Relaxed surfaces of AsSeSc2 (R-3m)

Miller indices refer to the conventional cell with roughly a = 3.9 Å, c = 19.0 Å. A slab's termination, or an adsorbate's site, needn't be the most stable one. Unless it was free, the lattice is the bulk crystal's, which may come from another functional.

A (10-14) slab (6 As, 12 Sc and 6 Se atoms), relaxed in r2SCAN:
24
Lattice="3.8618 0 0 0 7.7608 0 0 0 28.692" pbc="T T F"
As 1.931 5.828 7.348
Se 1.931 1.973 7.383
Sc 0 3.992 7.674
Sc 0 7.697 7.674
Sc 1.931 5.903 10.146
Sc 1.931 1.864 10.224
As 0 0.002 10.265
Se 0 3.888 10.294
Sc 0 0.056 12.92
As 1.931 1.923 12.955
Se 1.931 5.805 12.972
Sc 0 3.789 13.051
Sc 1.931 1.976 15.641
As 0 3.842 15.737
Se 0 7.721 15.72
Sc 1.931 5.709 15.772
Se 1.931 1.877 18.398
As 1.931 5.763 18.427
Sc 0 3.901 18.468
Sc 0 7.622 18.546
Sc 1.931 1.773 21.019
Sc 1.931 5.829 21.018
Se 0 3.792 21.309
As 0 7.698 21.344

A (10-17) slab (14 As, 28 Sc and 14 Se atoms), relaxed in r2SCAN:
56
Lattice="7.7236 0 0 -1.9309 10.0619 0 0 0 29.6786" pbc="T T F"
Se -0.003 5.706 7.368
Sc 1.749 3.929 8.206
Sc 5.971 3.926 8.207
As 3.858 2.234 8.32
As 0.001 2.048 8.45
Sc 1.991 0.48 9.211
Sc 5.729 0.49 9.209
Se 1.947 8.581 9.47
Se 5.774 8.606 9.485
Sc -0.013 6.655 9.968
Sc 3.872 6.778 10.255
As 1.941 4.895 10.62
As 5.781 4.886 10.623
Sc 3.856 3.064 11.013
Sc 0.003 3.05 11.092
Se 1.941 1.16 11.747
Se 5.782 1.156 11.737
Sc 1.919 9.272 12.25
Sc 5.806 9.27 12.244
As -0.001 7.447 12.653
As 3.864 7.473 12.748
Sc 1.92 5.643 13.183
Sc 5.803 5.642 13.181
Se 0.003 3.735 13.796
Se 3.86 3.736 13.773
Sc 1.934 1.816 14.423
Sc 5.789 1.814 14.393
As 0.002 0.003 14.835
As 1.929 10.059 14.844
Sc -0.003 8.245 15.256
Sc 3.865 8.248 15.286
Se 1.928 6.327 15.883
Se 5.795 6.326 15.905
Sc 0.011 4.418 16.495
Sc 3.851 4.42 16.498
As 5.791 2.588 16.93
As 1.932 2.615 17.025
Sc 0.012 0.79 17.429
Sc 3.848 0.792 17.434
Se -0.01 8.902 17.932
Se 3.873 8.905 17.942
Sc 1.928 7.012 18.586
Sc 5.798 6.998 18.665
As -0.01 5.167 19.059
As 3.874 5.176 19.056
Sc 5.782 3.284 19.424
Sc 1.944 3.407 19.711
Se -0.016 1.481 20.208
Se 3.88 1.456 20.194
Sc -0.06 9.582 20.468
Sc 3.925 9.572 20.47
As 1.929 8.014 21.228
As 5.796 7.828 21.359
Sc 0.181 6.133 21.473
Sc 3.683 6.135 21.472
Se 1.934 4.356 22.311
